Relaxed structures from a DFT study of Ga on Si's site at the Si core of the basal 30° Shockley partial in SiC (P63mc)

They can include metastable forms and reference structures, such as a clean host or a free molecule. Learned potentials proposed many of the starting structures, and made any amorphous part.

The defect in the dipole's cell (C448GaSi447, charge +1), relaxed in r2SCAN:
896
Lattice="19.1785 -20.1684 -0.681 18.2296 20.1684 0.7312 0 0 12.3107" pbc="T T T"
C 20.715 -0.312 0.031
Si 11.869 0.265 0.05
Si 17.145 0.311 0.041
Si 20.818 -2.202 0.145
C 15.396 -0.33 0.093
C 17.272 -17.957 0.182
Si 20.837 -17.333 0.188
C 20.888 -15.442 0.244
C 20.897 -5.354 0.248
Si 19.104 -4.73 0.235
C 19.054 -2.834 0.167
C 24.433 -2.812 0.201
Si 15.491 -2.219 0.198
Si 26.212 -2.155 0.226
C 15.554 -15.434 0.277
Si 19.116 -14.808 0.253
C 19.141 -12.913 0.287
C 24.502 -12.928 0.312
Si 15.587 -12.286 0.321
Si 20.926 -12.291 0.289
C 15.593 -10.403 0.324
C 20.932 -10.399 0.302
Si 17.37 -9.771 0.302
Si 22.714 -9.766 0.324
C 17.362 -7.879 0.286
C 22.706 -7.863 0.32
Si 15.582 -7.26 0.3
Si 20.918 -7.246 0.287
C 15.563 -5.375 0.275
Si 13.782 -4.755 0.314
Si 24.47 -4.707 0.285
C 13.743 -2.862 0.279
Si 10.25 -2.317 0.338
C 13.807 -12.902 0.361
C 10.257 -10.389 0.428
C 26.288 -10.406 0.384
Si 12.037 -9.772 0.375
Si 28.071 -9.773 0.449
C 12.033 -7.891 0.357
Si 10.253 -7.283 0.418
Si 26.284 -7.22 0.392
C 10.249 -5.413 0.422
C 26.279 -5.307 0.361
C 28.067 -7.859 0.474
Si 8.479 -4.783 0.496
Si 29.893 -4.712 0.537
C 8.486 -2.906 0.535
C 31.672 -5.353 0.589
C 29.935 -2.813 0.595
Si 4.998 -2.221 0.647
Si 8.667 0.248 0.591
C 3.219 -2.845 0.661
Si 31.75 -2.198 0.677
C 5.073 -0.327 0.746
C 31.87 -0.3 0.823
Si 3.326 0.312 0.772
Si 35.424 0.321 0.826
Si 30.142 0.357 0.84
C 3.425 2.202 0.869
Si 7.051 2.786 0.936
Si 33.746 2.848 0.948
C 8.848 2.114 0.989
C 30.213 2.24 1.008
C 7.09 4.684 0.994
Si 5.304 5.337 0.961
Si 7.112 7.857 1.039
Si 28.499 2.957 1.126
Si 10.698 5.295 1.122
Si 32.023 5.379 1.062
C 10.691 7.21 1.123
C 28.487 4.813 1.174
Si 26.708 5.425 1.247
C 26.709 7.298 1.237
Si 12.473 7.851 1.206
Si 28.488 7.91 1.175
C 12.465 9.752 1.214
Si 24.925 10.402 1.23
C 24.928 12.282 1.224
Si 12.473 12.918 1.243
C 24.997 2.267 1.332
C 12.498 4.683 1.26
C 23.18 4.757 1.332
Si 16.077 5.35 1.331
C 16.053 7.246 1.285
C 21.383 7.267 1.314
Si 17.827 7.877 1.307
Si 23.151 7.902 1.289
C 17.818 9.765 1.293
C 23.149 9.779 1.269
Si 14.249 10.388 1.26
Si 19.596 10.4 1.293
C 14.253 12.29 1.278
C 19.603 12.293 1.299
Si 17.827 12.915 1.306
Si 23.158 12.91 1.27
C 17.852 14.805 1.334
C 23.173 14.792 1.299
Si 16.081 15.436 1.331
Si 21.41 15.431 1.334
C 14.342 2.189 1.428
C 19.707 2.216 1.44
Si 12.524 2.785 1.357
Si 17.916 2.838 1.435
Si 23.215 2.874 1.386
C 17.866 4.726 1.364
Si 21.4 5.377 1.351
C 16.131 17.333 1.39
Si 17.923 17.963 1.409
Si 25.076 0.383 1.475
C 18.003 19.858 1.487
C 18.061 -0.322 1.585
C 23.358 -0.296 1.567
Si 14.452 0.298 1.606
Si 19.805 0.321 1.55
C 19.932 -17.959 1.713
Si 18.17 -17.327 1.729
C 16.394 -2.846 1.737
C 21.732 -2.823 1.707
Si 18.15 -2.211 1.694
Si 23.502 -2.189 1.704
C 12.664 -0.352 1.698
C 18.217 -15.439 1.786
Si 16.45 -14.803 1.816
Si 21.794 -14.816 1.792
C 21.819 -12.917 1.825
Si 18.254 -12.289 1.831
Si 23.607 -12.296 1.849
C 18.26 -10.401 1.839
Si 20.039 -9.769 1.838
C 14.695 -7.88 1.848
C 20.031 -7.872 1.827
Si 18.248 -7.253 1.819
C 18.226 -5.365 1.785
C 23.58 -5.34 1.826
Si 16.441 -4.739 1.796
Si 21.781 -4.721 1.782
C 27.187 -2.742 1.835
Si 12.828 -2.234 1.81
C 16.472 -12.912 1.85
Si 12.926 -12.271 1.911
C 12.928 -10.396 1.905
C 23.61 -10.398 1.869
Si 14.703 -9.769 1.866
Si 25.393 -9.765 1.914
C 25.387 -7.852 1.921
Si 12.913 -7.264 1.884
Si 23.596 -7.237 1.864
C 12.894 -5.379 1.869
Si 11.114 -4.757 1.945
Si 27.183 -4.676 1.909
Si 9.364 -9.771 1.976
C 9.362 -7.897 1.963
Si 7.589 -7.274 2.023
Si 28.964 -7.233 2.031
C 7.598 -5.4 2.045
C 28.97 -5.324 2.045
C 11.067 -2.831 1.952
Si 5.838 -4.749 2.104
Si 32.581 -4.726 2.15
Si 7.665 -2.259 2.116
Si 29.015 -2.185 2.112
C 5.876 -2.856 2.161
C 32.629 -2.826 2.213
Si 2.348 -2.209 2.211
C 7.827 -0.367 2.195
Si 34.432 -2.203 2.254
C 2.419 -0.314 2.288
C 29.154 -0.274 2.342
Si 0.669 0.319 2.308
Si 6.026 0.287 2.275
C 34.517 -0.306 2.352
Si 32.764 0.332 2.376
C 6.126 2.174 2.442
Si 4.345 2.819 2.425
C 32.847 2.22 2.482
Si 31.103 2.869 2.547
C 4.395 4.712 2.484
Si 9.781 2.726 2.62
C 9.792 4.645 2.625
C 31.127 4.752 2.607
Si 8.001 5.307 2.558
C 8.008 7.22 2.583
Si 27.6 0.541 2.732
C 27.594 2.337 2.703
Si 29.374 5.423 2.692
C 29.377 7.296 2.704
Si 9.793 7.846 2.652
C 9.787 9.753 2.678
Si 11.57 10.389 2.744
Si 25.821 2.931 2.847
C 25.825 4.793 2.81
Si 13.396 5.328 2.801
C 13.376 7.23 2.761
C 24.043 7.284 2.826
Si 15.154 7.865 2.812
Si 25.816 7.908 2.781
C 15.144 9.759 2.806
C 20.485 9.772 2.832
C 25.815 9.779 2.761
Si 16.925 10.394 2.829
Si 22.261 10.405 2.812
C 11.569 12.298 2.768
C 16.931 12.291 2.84
C 22.267 12.292 2.812
Si 15.152 12.913 2.826
Si 20.495 12.916 2.838
C 11.608 2.135 2.899
C 22.355 2.231 2.947
C 15.192 4.713 2.871
C 20.527 4.737 2.902
Si 18.743 5.362 2.896
Si 24.048 5.403 2.854
C 18.721 7.256 2.854
Si 20.492 7.887 2.85
C 15.176 14.807 2.855
C 20.516 14.802 2.867
Si 18.749 15.435 2.883
C 18.794 17.33 2.938
C 17.039 2.206 2.984
Si 15.239 2.824 2.956
Si 20.572 2.85 2.965
C 15.405 -0.334 3.138
C 20.699 -0.312 3.109
C 26.037 -0.267 3.081
Si 17.15 0.31 3.098
Si 22.438 0.337 3.072
C 19.05 -2.835 3.247
Si 20.812 -2.201 3.225
C 17.27 -17.956 3.257
Si 20.839 -17.333 3.264
C 20.889 -15.442 3.321
Si 19.116 -14.808 3.33
C 15.563 -5.376 3.349
C 20.895 -5.355 3.327
Si 19.103 -4.73 3.314
C 13.743 -2.867 3.335
C 24.441 -2.795 3.28
Si 15.492 -2.222 3.263
Si 26.225 -2.162 3.315
Si 11.793 0.255 3.298
C 15.554 -15.433 3.354
C 13.807 -12.902 3.438
C 19.142 -12.913 3.364
C 24.5 -12.925 3.39
Si 15.588 -12.285 3.397
Si 20.927 -12.291 3.366
C 15.593 -10.403 3.398
C 20.932 -10.399 3.38
Si 17.37 -9.771 3.378
Si 22.714 -9.767 3.402
C 12.033 -7.891 3.434
C 17.362 -7.879 3.362
C 22.705 -7.865 3.398
Si 15.583 -7.26 3.377
Si 20.917 -7.247 3.365
C 26.278 -5.308 3.441
Si 13.783 -4.757 3.386
Si 24.473 -4.702 3.364
C 10.256 -10.388 3.505
C 26.288 -10.406 3.462
Si 12.037 -9.771 3.451
Si 28.071 -9.773 3.527
Si 10.253 -7.284 3.486
Si 26.283 -7.222 3.471
C 10.248 -5.415 3.493
C 28.066 -7.859 3.552
Si 8.476 -4.789 3.585
Si 29.888 -4.702 3.613
C 8.474 -2.916 3.646
Si 10.229 -2.316 3.599
C 31.667 -5.347 3.666
C 3.22 -2.844 3.733
C 29.919 -2.788 3.667
Si 5 -2.221 3.717
Si 31.74 -2.193 3.751
C 5.083 -0.327 3.789
Si 3.33 0.312 3.829
Si 8.594 0.262 3.841
C 31.831 -0.293 3.892
Si 35.424 0.322 3.9
C 3.428 2.202 3.943
Si 30.096 0.377 3.977
Si 7.037 2.802 4.021
Si 33.745 2.85 4.025
Si 5.3 5.342 4.04
C 8.813 2.138 4.085
C 30.198 2.252 4.089
C 7.082 4.694 4.073
Si 32.023 5.38 4.139
Si 7.112 7.857 4.117
C 10.219 -0.506 4.161
Si 28.478 2.947 4.24
C 28.481 4.805 4.241
Si 10.7 5.295 4.196
C 10.691 7.21 4.199
C 12.504 4.688 4.331
Si 26.707 5.424 4.328
C 26.709 7.297 4.314
Si 12.473 7.85 4.283
Si 28.487 7.912 4.251
C 12.465 9.752 4.292
C 23.149 9.778 4.346
Si 14.248 10.389 4.338
Si 24.926 10.403 4.307
C 24.929 12.283 4.3
Si 12.47 12.921 4.321
Si 23.158 12.911 4.345
C 24.987 2.26 4.414
Si 12.538 2.795 4.428
C 17.865 4.725 4.443
C 23.18 4.756 4.41
Si 16.075 5.348 4.41
Si 21.4 5.377 4.428
C 16.052 7.245 4.363
C 21.384 7.267 4.392
Si 17.827 7.876 4.385
Si 23.152 7.901 4.367
C 17.818 9.765 4.371
Si 19.596 10.4 4.372
C 14.251 12.292 4.356
C 19.603 12.293 4.377
Si 17.827 12.915 4.384
C 17.852 14.805 4.412
C 23.174 14.793 4.372
Si 16.081 15.437 4.409
Si 21.41 15.432 4.409
C 14.359 2.191 4.5
C 19.704 2.215 4.52
Si 17.914 2.836 4.515
Si 23.211 2.872 4.466
C 16.131 17.333 4.465
Si 17.923 17.963 4.486
C 23.347 -0.294 4.619
Si 19.795 0.32 4.63
Si 25.071 0.373 4.566
C 18.001 19.859 4.564
C 18.042 -0.321 4.666
Si 14.538 0.297 4.668
C 19.935 -17.96 4.789
Si 18.172 -17.328 4.805
C 16.383 -2.843 4.816
C 21.73 -2.823 4.782
Si 18.142 -2.21 4.772
Si 23.497 -2.183 4.782
C 12.849 -0.367 4.755
C 18.217 -15.439 4.863
Si 16.45 -14.802 4.893
Si 21.791 -14.812 4.871
C 16.472 -12.91 4.928
C 21.817 -12.914 4.904
Si 18.254 -12.289 4.909
Si 23.606 -12.296 4.927
C 18.26 -10.401 4.917
C 23.61 -10.398 4.947
Si 14.708 -9.775 4.944
Si 20.039 -9.769 4.916
C 14.706 -7.893 4.925
C 20.029 -7.872 4.905
Si 18.246 -7.253 4.897
Si 23.596 -7.236 4.941
C 12.928 -5.418 4.946
C 18.222 -5.364 4.863
C 23.58 -5.338 4.902
Si 16.436 -4.737 4.875
Si 21.78 -4.721 4.86
C 27.19 -2.74 4.914
Si 12.874 -2.261 4.884
Si 12.926 -12.27 4.987
C 12.928 -10.395 4.983
Si 25.393 -9.765 4.992
C 9.365 -7.889 5.041
C 25.387 -7.851 5
Si 12.93 -7.284 4.962
Si 11.154 -4.836 5.019
Si 27.185 -4.672 4.989
C 11.168 -3.008 5.021
Si 9.365 -9.767 5.053
Si 7.588 -7.275 5.102
Si 28.965 -7.231 5.107
C 7.59 -5.404 5.125
C 28.972 -5.321 5.122
Si 5.828 -4.755 5.182
Si 32.581 -4.725 5.226
C 5.843 -2.869 5.241
Si 7.602 -2.251 5.198
Si 29.016 -2.156 5.208
C 32.63 -2.825 5.283
Si 2.356 -2.209 5.287
Si 34.432 -2.202 5.327
C 7.615 -0.358 5.295
C 2.438 -0.313 5.363
C 34.517 -0.305 5.418
Si 0.678 0.318 5.383
Si 5.929 0.303 5.366
Si 32.767 0.335 5.446
C 29.144 -0.257 5.473
C 6.101 2.188 5.522
Si 4.334 2.831 5.505
C 32.846 2.223 5.555
Si 31.102 2.873 5.629
C 4.388 4.72 5.562
Si 8.003 5.308 5.635
Si 9.8 2.739 5.687
C 9.798 4.652 5.702
C 31.127 4.756 5.682
C 8.009 7.221 5.661
Si 9.793 7.846 5.729
C 27.586 2.377 5.78
Si 29.374 5.427 5.763
C 13.375 7.228 5.839
C 29.377 7.298 5.776
C 9.787 9.753 5.756
C 25.816 9.781 5.838
Si 11.57 10.389 5.821
C 11.569 12.299 5.845
C 10.245 -0.515 5.901
Si 25.831 2.937 5.919
C 25.82 4.801 5.887
Si 13.393 5.325 5.882
Si 24.047 5.406 5.933
C 18.722 7.255 5.931
C 24.042 7.287 5.904
Si 15.153 7.865 5.89
Si 20.493 7.887 5.928
Si 25.816 7.91 5.859
C 15.143 9.759 5.883
C 20.486 9.772 5.909
Si 16.925 10.394 5.906
Si 22.262 10.405 5.889
C 16.931 12.291 5.918
C 22.268 12.293 5.889
Si 15.152 12.914 5.904
Si 20.496 12.916 5.916
C 15.176 14.808 5.932
C 20.518 14.803 5.945
C 11.639 2.154 5.958
C 22.358 2.23 6.027
Si 15.235 2.823 6.037
Si 20.574 2.849 6.044
C 15.19 4.712 5.952
C 20.528 4.736 5.98
Si 18.744 5.362 5.974
Si 18.751 15.436 5.96
C 18.798 17.331 6.015
C 25.943 -0.286 6.089
Si 22.448 0.336 6.145
Si 27.581 0.558 6.144
C 17.037 2.206 6.066
C 15.397 -0.33 6.249
C 20.706 -0.313 6.186
Si 11.869 0.265 6.205
Si 17.145 0.311 6.197
C 17.271 -17.956 6.332
Si 20.836 -17.333 6.343
C 19.051 -2.835 6.323
Si 20.814 -2.202 6.302
C 15.554 -15.432 6.43
C 20.887 -15.442 6.399
Si 19.115 -14.808 6.409
C 19.141 -12.913 6.442
Si 20.926 -12.29 6.444
C 17.362 -7.879 6.442
Si 20.917 -7.247 6.443
C 15.563 -5.375 6.43
C 20.896 -5.355 6.405
Si 19.103 -4.73 6.391
Si 24.47 -4.703 6.442
C 13.743 -2.862 6.434
C 24.43 -2.803 6.356
Si 15.491 -2.219 6.354
Si 26.204 -2.147 6.375
C 13.807 -12.9 6.515
C 24.502 -12.928 6.468
Si 15.587 -12.285 6.476
C 15.593 -10.402 6.479
C 20.932 -10.399 6.458
C 26.288 -10.406 6.54
Si 12.037 -9.771 6.531
Si 17.37 -9.771 6.457
Si 22.714 -9.765 6.48
C 12.033 -7.891 6.512
C 22.705 -7.863 6.476
Si 15.583 -7.26 6.456
Si 26.284 -7.219 6.549
C 26.279 -5.304 6.52
Si 13.782 -4.755 6.469
Si 10.25 -2.317 6.494
C 10.257 -10.388 6.582
Si 28.071 -9.773 6.604
C 28.066 -7.858 6.628
Si 10.253 -7.283 6.574
C 10.249 -5.412 6.578
C 31.672 -5.35 6.742
Si 8.479 -4.783 6.651
Si 29.895 -4.703 6.689
C 8.486 -2.906 6.69
C 29.937 -2.799 6.739
Si 8.667 0.248 6.747
C 3.219 -2.844 6.816
Si 4.998 -2.221 6.803
Si 31.755 -2.193 6.827
C 5.073 -0.327 6.901
Si 3.325 0.312 6.927
C 31.879 -0.296 6.965
Si 35.425 0.322 6.973
Si 30.149 0.353 7.037
C 3.425 2.202 7.024
C 8.848 2.114 7.144
Si 7.051 2.786 7.091
Si 33.745 2.85 7.101
C 7.09 4.684 7.149
Si 5.304 5.337 7.117
C 30.204 2.248 7.164
Si 32.023 5.381 7.217
Si 7.112 7.857 7.195
Si 28.485 2.981 7.299
C 28.492 4.832 7.317
Si 10.699 5.295 7.277
C 10.691 7.21 7.279
Si 28.488 7.911 7.328
C 12.498 4.683 7.415
Si 26.71 5.427 7.404
C 16.053 7.246 7.44
C 26.709 7.3 7.392
Si 12.473 7.851 7.361
Si 23.152 7.9 7.445
C 12.465 9.753 7.369
C 17.818 9.765 7.448
C 23.149 9.778 7.424
Si 14.249 10.388 7.416
Si 19.596 10.4 7.449
Si 24.926 10.403 7.385
C 14.253 12.291 7.433
C 24.928 12.282 7.379
Si 12.472 12.92 7.398
Si 23.158 12.91 7.425
C 25 2.254 7.491
Si 12.524 2.785 7.512
Si 23.221 2.868 7.545
C 17.866 4.726 7.52
C 23.183 4.754 7.488
Si 16.077 5.349 7.487
Si 21.402 5.375 7.507
C 21.384 7.265 7.47
Si 17.828 7.877 7.462
C 19.603 12.293 7.454
Si 17.827 12.915 7.461
C 17.852 14.805 7.489
C 23.173 14.792 7.455
Si 16.081 15.437 7.485
Si 21.41 15.432 7.489
C 16.131 17.334 7.54
Si 25.074 0.358 7.636
C 14.342 2.189 7.583
C 19.707 2.215 7.598
Si 17.917 2.837 7.592
Si 17.923 17.963 7.561
C 18.003 19.859 7.636
C 18.061 -0.322 7.742
C 23.349 -0.298 7.712
Si 19.806 0.321 7.708
Si 18.149 -2.211 7.85
Si 14.453 0.298 7.762
C 19.931 -17.96 7.867
Si 18.169 -17.328 7.883
C 18.216 -15.44 7.941
Si 21.794 -14.816 7.948
C 18.225 -5.365 7.941
Si 21.78 -4.721 7.938
C 16.394 -2.846 7.893
C 21.731 -2.824 7.862
Si 23.5 -2.186 7.863
C 12.664 -0.352 7.853
Si 16.449 -14.803 7.971
C 16.471 -12.912 8.006
C 21.819 -12.917 7.981
Si 18.253 -12.289 7.986
Si 23.607 -12.296 8.004
C 18.26 -10.402 7.994
C 23.61 -10.398 8.024
Si 14.704 -9.768 8.021
Si 20.039 -9.769 7.994
C 14.695 -7.879 8.003
C 20.03 -7.873 7.983
Si 12.914 -7.264 8.04
Si 18.247 -7.253 7.974
Si 23.597 -7.235 8.02
C 12.894 -5.378 8.024
C 23.581 -5.337 7.982
Si 16.441 -4.739 7.952
C 27.207 -2.721 7.983
Si 12.829 -2.234 7.966
Si 12.927 -12.268 8.066
C 12.929 -10.394 8.061
Si 9.364 -9.771 8.131
Si 25.394 -9.764 8.069
C 9.362 -7.897 8.118
C 25.387 -7.85 8.077
Si 11.114 -4.757 8.1
Si 27.191 -4.662 8.063
C 11.067 -2.831 8.107
Si 7.589 -7.274 8.178
Si 28.966 -7.23 8.184
C 7.598 -5.4 8.2
C 28.975 -5.322 8.197
Si 5.838 -4.749 8.259
Si 32.584 -4.726 8.304
C 5.875 -2.856 8.316
Si 7.665 -2.259 8.272
Si 29.057 -2.167 8.284
C 7.826 -0.367 8.35
C 32.636 -2.827 8.362
Si 2.348 -2.209 8.365
Si 34.437 -2.202 8.406
C 2.418 -0.314 8.442
Si 6.025 0.287 8.43
C 34.533 -0.306 8.498
Si 0.667 0.319 8.461
Si 32.785 0.332 8.526
Si 27.65 0.554 8.52
C 29.289 -0.294 8.573
C 6.125 2.174 8.597
C 32.852 2.222 8.632
Si 4.345 2.819 8.581
C 4.394 4.712 8.639
Si 31.105 2.871 8.705
Si 8.001 5.307 8.713
C 8.008 7.22 8.739
Si 9.781 2.726 8.775
C 9.792 4.645 8.78
C 31.129 4.756 8.759
Si 29.378 5.434 8.843
Si 9.793 7.847 8.807
C 9.787 9.754 8.833
C 27.629 2.375 8.865
C 13.376 7.23 8.916
C 29.379 7.305 8.856
Si 25.817 7.909 8.937
C 25.815 9.78 8.916
Si 11.57 10.389 8.899
C 11.57 12.299 8.923
Si 25.855 2.923 8.997
C 15.192 4.713 9.027
C 25.829 4.793 8.963
Si 13.396 5.328 8.957
Si 24.054 5.401 9.01
C 18.722 7.255 9.009
C 24.044 7.284 8.982
Si 15.154 7.865 8.967
Si 20.493 7.886 9.006
C 15.144 9.758 8.961
C 20.486 9.771 8.987
Si 16.925 10.394 8.984
Si 22.261 10.405 8.967
C 16.932 12.291 8.995
C 22.267 12.292 8.967
Si 15.154 12.913 8.982
Si 20.495 12.916 8.993
C 15.179 14.807 9.009
C 20.516 14.802 9.022
Si 18.749 15.436 9.038
C 11.608 2.135 9.054
C 17.039 2.206 9.14
C 22.36 2.229 9.105
Si 15.239 2.824 9.111
Si 20.576 2.849 9.122
C 20.528 4.736 9.058
Si 18.745 5.362 9.051
C 18.793 17.33 9.092
C 26.075 -0.243 9.204
Si 22.449 0.336 9.229
C 15.406 -0.334 9.294
C 20.706 -0.312 9.268
Si 17.15 0.311 9.255
C 17.272 -17.957 9.413
Si 20.837 -17.333 9.419
C 19.052 -2.834 9.403
C 24.452 -2.788 9.432
Si 15.492 -2.222 9.419
Si 20.815 -2.201 9.381
C 15.554 -15.434 9.509
C 20.888 -15.443 9.476
Si 19.115 -14.809 9.486
C 19.141 -12.914 9.52
C 24.5 -12.925 9.545
Si 20.926 -12.291 9.521
C 20.932 -10.399 9.535
Si 17.37 -9.771 9.534
C 17.362 -7.879 9.518
Si 15.583 -7.26 9.533
Si 20.917 -7.247 9.521
C 15.563 -5.375 9.505
C 20.896 -5.355 9.483
Si 13.783 -4.757 9.542
Si 19.103 -4.73 9.469
Si 24.479 -4.695 9.518
C 13.743 -2.867 9.491
Si 26.242 -2.128 9.457
Si 11.793 0.255 9.454
C 13.807 -12.901 9.594
Si 15.587 -12.286 9.553
C 15.593 -10.403 9.554
C 26.288 -10.406 9.617
Si 12.038 -9.771 9.607
Si 22.714 -9.767 9.557
C 12.034 -7.891 9.59
C 22.705 -7.865 9.553
Si 10.253 -7.285 9.642
Si 26.285 -7.217 9.625
C 10.248 -5.415 9.648
C 26.284 -5.301 9.594
C 10.257 -10.388 9.662
Si 28.071 -9.772 9.682
C 28.067 -7.858 9.706
Si 8.476 -4.789 9.74
C 31.675 -5.356 9.821
Si 29.898 -4.713 9.767
C 8.474 -2.917 9.801
C 29.947 -2.821 9.821
Si 10.229 -2.316 9.754
C 3.219 -2.844 9.888
Si 4.999 -2.221 9.872
Si 31.76 -2.193 9.907
C 5.082 -0.327 9.944
C 31.903 -0.297 10.047
Si 3.329 0.312 9.984
Si 8.594 0.262 9.996
Si 35.427 0.321 10.057
Si 30.169 0.35 10.103
C 3.427 2.201 10.098
C 8.812 2.138 10.24
C 30.22 2.244 10.245
Si 7.037 2.802 10.176
Si 33.746 2.848 10.179
C 7.082 4.694 10.229
Si 5.3 5.342 10.195
C 10.219 -0.506 10.317
Si 32.022 5.38 10.294
Si 7.112 7.857 10.272
Si 28.5 2.962 10.376
C 28.495 4.824 10.391
Si 10.7 5.295 10.352
C 10.691 7.21 10.355
Si 12.473 7.85 10.438
Si 28.488 7.911 10.407
C 12.465 9.752 10.447
C 12.504 4.688 10.487
Si 26.714 5.425 10.48
C 16.052 7.245 10.518
C 21.384 7.266 10.547
C 26.71 7.3 10.469
Si 17.827 7.876 10.54
Si 23.152 7.901 10.521
C 17.818 9.765 10.526
C 23.149 9.779 10.501
Si 14.249 10.387 10.493
Si 19.596 10.4 10.527
Si 24.926 10.403 10.462
C 14.254 12.289 10.511
C 19.603 12.293 10.532
C 24.929 12.283 10.456
Si 12.474 12.917 10.476
Si 17.828 12.915 10.539
Si 23.158 12.911 10.501
C 23.174 14.793 10.528
C 25.004 2.263 10.569
Si 12.537 2.795 10.584
Si 23.224 2.87 10.62
C 17.865 4.725 10.598
C 23.183 4.756 10.565
Si 16.076 5.348 10.565
Si 21.403 5.376 10.583
C 17.852 14.805 10.568
Si 16.082 15.437 10.564
Si 21.41 15.432 10.564
C 16.131 17.333 10.621
Si 17.923 17.963 10.642
Si 25.107 0.375 10.711
C 14.358 2.191 10.655
C 19.706 2.215 10.675
Si 17.914 2.835 10.67
C 18.003 19.858 10.721
C 18.045 -0.32 10.822
C 23.372 -0.295 10.779
Si 14.537 0.297 10.824
Si 19.799 0.32 10.787
C 19.934 -17.961 10.945
C 21.736 -2.822 10.937
Si 18.143 -2.21 10.928
Si 23.508 -2.186 10.936
C 12.848 -0.367 10.91
Si 18.171 -17.329 10.962
C 18.217 -15.44 11.019
Si 16.45 -14.804 11.049
Si 21.79 -14.812 11.026
C 18.222 -5.364 11.019
Si 16.436 -4.737 11.03
Si 21.783 -4.72 11.014
C 16.384 -2.842 10.972
Si 12.874 -2.261 11.039
C 16.471 -12.911 11.084
C 21.817 -12.915 11.059
Si 12.926 -12.271 11.145
Si 18.253 -12.289 11.064
Si 23.607 -12.296 11.083
C 12.928 -10.396 11.139
C 18.259 -10.402 11.072
C 23.61 -10.398 11.102
Si 14.708 -9.775 11.099
Si 20.039 -9.769 11.072
Si 25.394 -9.764 11.146
C 14.706 -7.893 11.081
C 20.029 -7.872 11.061
Si 12.93 -7.284 11.117
Si 18.246 -7.253 11.052
Si 23.597 -7.236 11.094
C 12.928 -5.418 11.102
C 23.582 -5.339 11.054
Si 27.19 -4.664 11.142
C 27.206 -2.728 11.069
Si 9.366 -9.767 11.209
C 9.365 -7.889 11.197
C 25.388 -7.851 11.153
Si 11.154 -4.836 11.174
C 11.168 -3.008 11.177
Si 7.588 -7.276 11.257
Si 28.965 -7.232 11.263
C 7.59 -5.404 11.281
C 28.975 -5.325 11.277
Si 5.828 -4.755 11.338
Si 29.055 -2.175 11.348
Si 32.583 -4.728 11.382
C 5.843 -2.869 11.396
C 32.634 -2.829 11.445
Si 7.602 -2.251 11.353
Si 2.355 -2.209 11.444
C 7.614 -0.358 11.45
Si 34.435 -2.204 11.487
C 2.438 -0.314 11.52
Si 0.676 0.317 11.541
Si 5.929 0.303 11.521
C 29.301 -0.323 11.582
C 34.529 -0.308 11.585
Si 32.781 0.329 11.606
C 6.101 2.188 11.678
C 32.854 2.219 11.715
Si 4.334 2.831 11.661
C 4.388 4.72 11.717
Si 9.8 2.739 11.842
Si 31.11 2.87 11.776
C 31.129 4.754 11.84
Si 8.003 5.308 11.79
C 8.009 7.22 11.817
Ga 27.627 0.524 11.874
C 27.608 2.439 11.929
C 9.798 4.652 11.857
Si 29.374 5.423 11.92
C 29.377 7.296 11.937
Si 9.793 7.846 11.885
C 9.787 9.753 11.911
C 25.818 4.81 12.041
Si 13.393 5.325 12.037
C 13.375 7.228 11.995
Si 15.154 7.864 12.045
Si 25.817 7.909 12.014
C 15.144 9.758 12.039
C 25.816 9.781 11.994
Si 11.57 10.389 11.976
Si 22.262 10.405 12.044
C 11.57 12.298 12.001
C 22.268 12.293 12.044
C 10.244 -0.515 12.056
C 11.639 2.154 12.114
Si 25.846 2.947 12.069
C 15.19 4.712 12.107
C 20.529 4.736 12.134
Si 18.745 5.362 12.128
Si 24.048 5.41 12.086
C 18.722 7.255 12.086
C 24.041 7.29 12.059
Si 20.493 7.887 12.083
C 20.486 9.772 12.064
Si 16.925 10.393 12.062
C 16.932 12.29 12.073
Si 15.153 12.913 12.059
Si 20.495 12.916 12.071
C 15.178 14.806 12.088
C 20.518 14.803 12.1
Si 18.75 15.436 12.116
C 17.036 2.206 12.221
C 22.362 2.229 12.179
Si 15.235 2.823 12.192
Si 20.576 2.849 12.197
C 18.797 17.331 12.171
C 25.956 -0.302 12.317
Si 22.461 0.337 12.3
